Relaxed structures: C2/m NbAs2(10-1) on C2/m TaAs2(10-1)

1 cell of NbAs2(10-1) on 1 of TaAs2(10-1), with [010] along [010]; the film is strained by +0.1% and −0.7% in the plane and +0.4% along its normal. The learned potential PET-MAD placed the film on the substrate, for up to three pairs of terminations. DFT then relaxed up to 6 Å on each side of the interface, with the rest of the substrate held and the rest of the film rigid, and the same atoms of each slab alone.

The interface (32 As, 8 Nb and 8 Ta atoms), relaxed in r2SCAN+rVV10:
48
Lattice="3.4061 0 0 0 8.6994 0 0 0 43.2" pbc="T T F"
As 3.405 8.261 7.554
As 3.402 3.187 8.025
Ta 1.696 1.33 8.726
Ta 1.7 7.108 9.27
As 0.001 5.057 9.592
As 3.402 0.095 10.457
As 1.702 2.545 11.085
As 1.7 6.249 11.753
Ta 3.404 4.282 12.243
Ta 0 1.329 12.83
As 1.703 8.058 13.363
As 1.703 3.064 14.008
As 0 5.495 14.719
As 0 0.502 15.364
Ta 1.703 7.231 15.897
Ta 1.704 4.277 16.449
As 0.001 2.303 16.977
As 0.001 6.01 17.628
As 1.705 8.44 18.336
As 1.705 3.45 18.988
Ta 0.002 1.475 19.512
Ta 0.002 7.222 20.069
As 1.706 5.253 20.602
As 1.706 0.257 21.248
As 0.004 2.677 21.959
As 0.003 6.393 22.611
Nb 1.707 4.417 23.14
Nb 1.707 1.455 23.703
As 0.004 8.185 24.241
As 0.004 3.197 24.883
As 1.707 5.616 25.601
As 1.707 0.619 26.249
Nb 0.004 7.35 26.785
Nb 0.004 4.389 27.343
As 1.707 2.409 27.882
As 1.707 6.125 28.525
As 0.003 8.556 29.254
As 0.002 3.569 29.887
Nb 1.708 1.593 30.431
Nb 1.706 7.313 31.012
As 0.004 5.341 31.508
As 0.004 0.341 32.164
As 1.709 2.788 32.829
As 1.707 6.53 33.654
Nb 0.004 4.49 34.013
Nb 0.007 1.527 34.548
As 1.71 8.349 35.239
As 1.709 3.292 35.695

The slab of C2/m TaAs2(10-1) alone (16 As and 8 Ta atoms), relaxed in r2SCAN+rVV10:
24
Lattice="3.4061 0 0 0 8.6994 0 0 0 26.88" pbc="T T F"
As 3.405 8.261 6.628
As 3.402 3.187 7.099
Ta 1.696 1.33 7.801
Ta 1.7 7.108 8.345
As 0.001 5.057 8.667
As 3.402 0.095 9.532
As 1.702 2.545 10.159
As 1.7 6.249 10.828
Ta 3.404 4.282 11.318
Ta 0 1.329 11.904
As 1.703 8.058 12.437
As 1.703 3.064 13.082
As 0 5.495 13.793
As 0 0.502 14.438
Ta 1.703 7.231 14.971
Ta 1.703 4.275 15.564
As 0 2.306 16.047
As 0 6.042 16.707
As 1.702 8.468 17.371
As 1.702 3.531 18.208
Ta 3.405 1.482 18.553
Ta 3.405 7.259 19.09
As 1.702 5.404 19.781
As 1.702 0.338 20.282

The strained slab of C2/m NbAs2(10-1) alone (16 As and 8 Nb atoms), relaxed in r2SCAN+rVV10:
24
Lattice="3.4061 0 0 0 8.6994 0 0 0 26.88" pbc="T T F"
As 0.011 2.574 6.582
As 0.011 6.229 7.128
Nb 1.714 4.364 7.744
Nb 1.714 1.413 8.293
As 0.011 8.083 8.691
As 0.011 3.136 9.469
As 1.712 5.56 10.159
As 1.712 0.594 10.817
Nb 0.009 7.33 11.312
Nb 0.009 4.362 11.895
As 1.712 2.382 12.435
As 1.712 6.098 13.078
As 0.008 8.529 13.807
As 0.007 3.542 14.44
Nb 1.713 1.565 14.983
Nb 1.711 7.286 15.565
As 0.009 5.314 16.06
As 0.009 0.313 16.716
As 1.714 2.761 17.381
As 1.712 6.503 18.207
Nb 0.009 4.463 18.566
Nb 0.012 1.499 19.101
As 1.715 8.322 19.792
As 1.715 3.265 20.248
